Relaxed structures: Pm-3m YZn(100) on F-43m ZnS(100)

5 cells of YZn(100) on 4 of ZnS(100), with [02-1] along [01-1]; the film is strained by −4.4% and −4.4% in the plane and +4.8% along its normal. The learned potential PET-MAD placed the film on the substrate, for up to three pairs of terminations. DFT then relaxed up to 6 Å on each side of the interface, with the rest of the substrate held and the rest of the film rigid, and the same atoms of each slab alone.

The interface (28 S, 20 Y and 48 Zn atoms), relaxed in r2SCAN+rVV10:
96
Lattice="0 7.595 0 -7.595 0 0 0 0 46.08" pbc="T T F"
S -0.004 1.899 6.502
S -3.802 5.696 6.502
Zn -0.004 0.452 8.112
Zn -0.002 3.349 8.11
Zn -3.801 4.25 8.112
Zn -3.8 7.146 8.11
S -5.699 0.003 9.373
S -1.905 0.003 9.375
S -5.702 3.801 9.375
S -1.901 3.8 9.373
Zn -5.673 1.902 10.728
Zn -1.927 1.902 10.729
Zn -5.725 5.699 10.729
Zn -1.876 5.699 10.728
S -3.8 1.899 12.084
S -0.003 1.899 12.055
S -3.8 5.696 12.055
S -0.003 5.697 12.084
Zn -3.798 0 13.411
Zn 0 0 13.411
Zn -3.798 3.798 13.411
Zn 0 3.798 13.411
S -5.696 0 14.753
S -1.899 0 14.753
S -5.696 3.798 14.753
S -1.899 3.798 14.753
Zn -5.696 1.899 16.096
Zn -1.899 1.899 16.096
Zn -5.696 5.696 16.096
Zn -1.899 5.696 16.096
S -3.798 1.899 17.438
S 0 1.899 17.438
S -3.798 5.696 17.438
S 0 5.696 17.438
Zn -3.798 0 18.781
Zn 0 0 18.781
Zn -3.798 3.798 18.781
Zn 0 3.798 18.781
S -1.904 3.841 20.093
S -5.69 7.542 20.094
S -1.901 7.581 20.135
S -5.694 3.829 20.153
Zn -5.696 1.84 21.376
Zn -1.909 1.951 21.396
Zn -1.924 5.672 21.508
Zn -5.713 5.74 21.554
S -7.586 1.845 22.693
S -3.799 1.94 22.73
S -0.048 5.66 22.899
S -3.792 5.791 22.902
Zn -6.743 3.688 23.879
Zn -0.751 0.021 24.048
Zn -4.197 3.85 24.191
Zn -2.761 1.716 24.824
Y -3.699 6.605 25.493
S -6.197 0.03 25.579
S -0.393 3.059 25.917
Y -5.362 2.39 26.436
Y -7.035 5.389 26.666
Y -0.964 0.71 26.942
Y -2.615 3.802 27.075
Zn -3.406 1.229 28.54
Zn -4.843 4.882 28.485
Zn -2.062 6.208 28.462
Zn -6.067 0.038 28.643
Zn -0.097 3.106 28.648
Y -5.485 2.4 30.324
Y -7.178 5.446 30.344
Y -0.962 0.833 30.415
Y -2.481 3.766 30.438
Y -4.003 6.817 30.535
Zn -6.299 0.046 32.293
Zn -3.261 1.565 32.293
Zn -0.223 3.084 32.293
Zn -4.78 4.603 32.293
Zn -1.742 6.122 32.293
Y -0.983 0.806 34.154
Y -5.54 2.325 34.154
Y -2.502 3.844 34.154
Y -7.059 5.363 34.154
Y -4.021 6.882 34.154
Zn -6.296 0.048 36.02
Zn -3.259 1.567 36.02
Zn -0.221 3.086 36.02
Zn -4.778 4.604 36.02
Zn -1.74 6.124 36.02
Y -0.984 0.801 37.877
Y -5.541 2.32 37.877
Y -2.503 3.839 37.877
Y -7.059 5.358 37.877
Y -4.021 6.877 37.877
Zn -6.299 0.044 39.633
Zn -3.261 1.563 39.633
Zn -0.223 3.082 39.633
Zn -4.78 4.601 39.633
Zn -1.742 6.12 39.633

The strained slab of Pm-3m YZn(100) alone (20 Y and 20 Zn atoms), relaxed in r2SCAN+rVV10:
40
Lattice="0 7.595 0 -7.595 0 0 0 0 25.92" pbc="T T F"
Y -0.978 0.817 6.589
Y -5.534 2.337 6.587
Y -2.495 3.856 6.588
Y -7.053 5.375 6.59
Y -4.015 6.893 6.59
Zn -6.294 0.059 8.342
Zn -3.257 1.579 8.342
Zn -0.217 3.096 8.342
Zn -4.774 4.613 8.342
Zn -1.737 6.133 8.342
Y -0.978 0.818 10.174
Y -5.534 2.337 10.175
Y -2.496 3.856 10.175
Y -7.053 5.375 10.175
Y -4.015 6.894 10.174
Zn -6.294 0.058 12.038
Zn -3.256 1.577 12.038
Zn -0.218 3.096 12.038
Zn -4.775 4.615 12.038
Zn -1.737 6.134 12.038
Y -0.977 0.818 13.899
Y -5.534 2.337 13.899
Y -2.496 3.856 13.899
Y -7.053 5.375 13.899
Y -4.015 6.894 13.899
Zn -6.291 0.059 15.765
Zn -3.253 1.578 15.765
Zn -0.215 3.097 15.765
Zn -4.772 4.616 15.765
Zn -1.734 6.135 15.765
Y -0.978 0.813 17.622
Y -5.535 2.332 17.622
Y -2.497 3.851 17.622
Y -7.054 5.37 17.622
Y -4.016 6.889 17.622
Zn -6.293 0.056 19.378
Zn -3.255 1.575 19.378
Zn -0.217 3.094 19.378
Zn -4.774 4.613 19.378
Zn -1.736 6.132 19.378

The interface (28 S, 20 Y and 48 Zn atoms), relaxed in r2SCAN+rVV10:
96
Lattice="0 7.595 0 -7.595 0 0 0 0 44.8" pbc="T T F"
Zn -5.702 1.901 6.588
Zn -1.904 5.698 6.588
S -3.593 1.901 6.784
S -0.215 1.901 6.788
S -7.39 5.699 6.784
S -4.012 5.699 6.788
Zn -3.8 0.003 8.174
Zn -0.002 0.001 8.175
Zn -3.799 3.799 8.175
Zn -0.002 3.801 8.174
S -5.698 0.018 9.527
S -5.699 3.783 9.525
S -1.901 3.815 9.527
S -1.901 7.58 9.525
Zn -5.696 1.901 10.886
Zn -1.898 1.899 10.865
Zn -5.696 5.696 10.865
Zn -1.898 5.698 10.886
S -3.798 1.899 12.208
S 0 1.899 12.208
S -3.798 5.696 12.208
S 0 5.696 12.208
Zn -3.798 0 13.551
Zn 0 0 13.551
Zn -3.798 3.798 13.551
Zn 0 3.798 13.551
S -5.696 0 14.893
S -1.899 0 14.893
S -5.696 3.798 14.893
S -1.899 3.798 14.893
Zn -5.696 1.899 16.236
Zn -1.899 1.899 16.236
Zn -5.696 5.696 16.236
Zn -1.899 5.696 16.236
S -3.798 1.899 17.579
S 0 1.899 17.579
S -3.798 5.696 17.579
S 0 5.696 17.579
Zn -3.795 0.003 18.891
Zn -7.587 3.81 18.948
Zn -3.796 3.794 18.892
Zn -0.005 7.582 18.948
S -1.939 0.044 20.267
S -5.652 3.752 20.266
S -1.935 3.866 20.259
S -5.657 7.526 20.258
Zn -5.564 1.814 21.602
Zn -2.025 1.982 21.602
Zn -5.445 5.633 21.613
Zn -2.142 5.758 21.616
S -7.59 5.694 22.673
S -7.592 1.897 22.777
S -3.794 1.896 23.031
S -3.796 5.692 23.347
Zn -6.744 3.855 23.775
Zn -0.846 7.533 23.773
Y -1.603 5.131 25.246
Y -5.985 6.257 25.247
Y -3.198 0.397 25.3
Y -4.39 3.395 25.299
Y -7.592 1.895 25.633
Zn -5.327 1.016 27.124
Zn -2.261 2.78 27.124
Zn -3.792 5.692 27.197
Zn -6.946 4.295 27.26
Zn -0.644 7.091 27.26
Y -2.967 0.42 28.968
Y -4.62 3.373 28.969
Y -7.591 1.896 29.116
Y -1.554 4.911 29.088
Y -6.033 6.476 29.085
Zn -5.313 1.137 30.907
Zn -2.275 2.656 30.907
Zn -6.832 4.175 30.907
Zn -3.794 5.694 30.907
Zn -0.756 7.213 30.907
Y -3.034 0.377 32.768
Y -7.591 1.896 32.768
Y -4.553 3.415 32.768
Y -1.515 4.934 32.768
Y -6.072 6.453 32.768
Zn -5.31 1.138 34.633
Zn -2.272 2.657 34.633
Zn -6.829 4.176 34.633
Zn -3.791 5.695 34.633
Zn -0.753 7.214 34.633
Y -3.035 0.372 36.491
Y -7.592 1.892 36.491
Y -4.554 3.411 36.491
Y -1.516 4.929 36.491
Y -6.073 6.449 36.491
Zn -5.312 1.134 38.246
Zn -2.274 2.653 38.246
Zn -6.831 4.172 38.246
Zn -3.793 5.691 38.246
Zn -0.755 7.21 38.246

The interface (28 S, 20 Y and 48 Zn atoms), relaxed in r2SCAN+rVV10:
96
Lattice="0 7.595 0 -7.595 0 0 0 0 44.8" pbc="T T F"
Zn -5.702 1.901 6.611
Zn -1.904 5.698 6.611
S -3.593 1.901 6.807
S -0.215 1.901 6.811
S -7.39 5.699 6.807
S -4.012 5.699 6.811
Zn -3.8 0.003 8.198
Zn -0.002 0.001 8.198
Zn -3.799 3.799 8.198
Zn -0.002 3.801 8.198
S -5.698 0.018 9.55
S -5.699 3.783 9.548
S -1.901 3.815 9.55
S -1.901 7.58 9.548
Zn -5.696 1.901 10.909
Zn -1.898 1.899 10.888
Zn -5.696 5.696 10.888
Zn -1.898 5.698 10.909
S -3.798 1.899 12.231
S 0 1.899 12.231
S -3.798 5.696 12.231
S 0 5.696 12.231
Zn -3.798 0 13.574
Zn 0 0 13.574
Zn -3.798 3.798 13.574
Zn 0 3.798 13.574
S -5.696 0 14.917
S -1.899 0 14.917
S -5.696 3.798 14.917
S -1.899 3.798 14.917
Zn -5.696 1.899 16.259
Zn -1.899 1.899 16.259
Zn -5.696 5.696 16.259
Zn -1.899 5.696 16.259
S -3.798 1.899 17.602
S 0 1.899 17.602
S -3.798 5.696 17.602
S 0 5.696 17.602
Zn -3.786 0.005 18.936
Zn -0.01 3.8 18.945
Zn -7.591 7.591 18.929
Zn -3.776 3.793 18.963
S -5.693 0.003 20.256
S -1.885 0.015 20.267
S -5.703 3.811 20.283
S -1.878 3.783 20.332
Zn -5.747 1.9 21.593
Zn -5.669 5.715 21.614
Zn -1.921 5.732 21.62
Zn -1.854 1.863 21.683
S -3.839 1.818 22.876
S -7.577 5.827 22.942
S -3.779 5.654 22.986
S -7.558 1.818 23.076
Zn -7.435 3.885 24.157
Zn -4.226 7.582 24.353
Zn -7.094 7.477 24.648
Zn -4.033 2.514 25.047
Zn -2.96 5.611 25.304
Zn -5.442 4.647 25.448
Zn -1.709 3.28 25.644
Y -6.712 2.226 26.663
Y -2.235 0.73 26.988
Y -0.414 5.473 26.977
Y -5.144 6.994 27.183
Y -3.645 3.861 27.562
Zn -1.083 3.091 28.857
Zn -7.489 0.174 28.97
Zn -4.522 1.551 29.032
Zn -6.115 4.494 28.962
Zn -2.728 6.237 29.05
Y -2.12 0.835 30.898
Y -6.677 2.353 30.898
Y -3.639 3.873 30.898
Y -0.601 5.391 30.898
Y -5.158 6.911 30.898
Zn -7.436 0.075 32.759
Zn -4.399 1.594 32.759
Zn -1.361 3.113 32.759
Zn -5.918 4.632 32.759
Zn -2.88 6.151 32.759
Y -2.121 0.832 34.592
Y -6.678 2.351 34.592
Y -3.64 3.87 34.592
Y -0.602 5.389 34.592
Y -5.159 6.908 34.592
Zn -7.437 0.073 36.499
Zn -4.399 1.592 36.499
Zn -1.361 3.111 36.499
Zn -5.918 4.63 36.499
Zn -2.88 6.149 36.499
Y -2.122 0.827 38.245
Y -6.679 2.346 38.245
Y -3.641 3.865 38.245
Y -0.603 5.384 38.245
Y -5.16 6.903 38.245

The strained slab of Pm-3m YZn(100) alone (20 Y and 20 Zn atoms), relaxed in r2SCAN+rVV10:
40
Lattice="0 7.595 0 -7.595 0 0 0 0 25.92" pbc="T T F"
Zn -7.399 0.077 6.417
Zn -4.361 1.596 6.417
Zn -1.323 3.115 6.417
Zn -5.88 4.634 6.417
Zn -2.842 6.153 6.417
Y -2.083 0.837 8.225
Y -6.64 2.356 8.225
Y -3.602 3.875 8.225
Y -0.564 5.394 8.225
Y -5.121 6.912 8.225
Zn -7.399 0.077 10.13
Zn -4.361 1.596 10.13
Zn -1.323 3.115 10.13
Zn -5.88 4.634 10.13
Zn -2.842 6.153 10.13
Y -2.083 0.837 12.025
Y -6.64 2.356 12.025
Y -3.602 3.875 12.025
Y -0.564 5.394 12.025
Y -5.121 6.913 12.025
Zn -7.399 0.077 13.886
Zn -4.361 1.597 13.886
Zn -1.323 3.116 13.886
Zn -5.88 4.635 13.886
Zn -2.842 6.154 13.886
Y -2.084 0.835 15.72
Y -6.641 2.354 15.72
Y -3.603 3.873 15.72
Y -0.565 5.392 15.72
Y -5.122 6.911 15.72
Zn -7.4 0.075 17.627
Zn -4.362 1.594 17.627
Zn -1.324 3.113 17.627
Zn -5.881 4.632 17.627
Zn -2.843 6.151 17.627
Y -2.084 0.83 19.373
Y -6.641 2.349 19.373
Y -3.603 3.868 19.373
Y -0.565 5.387 19.373
Y -5.122 6.906 19.373
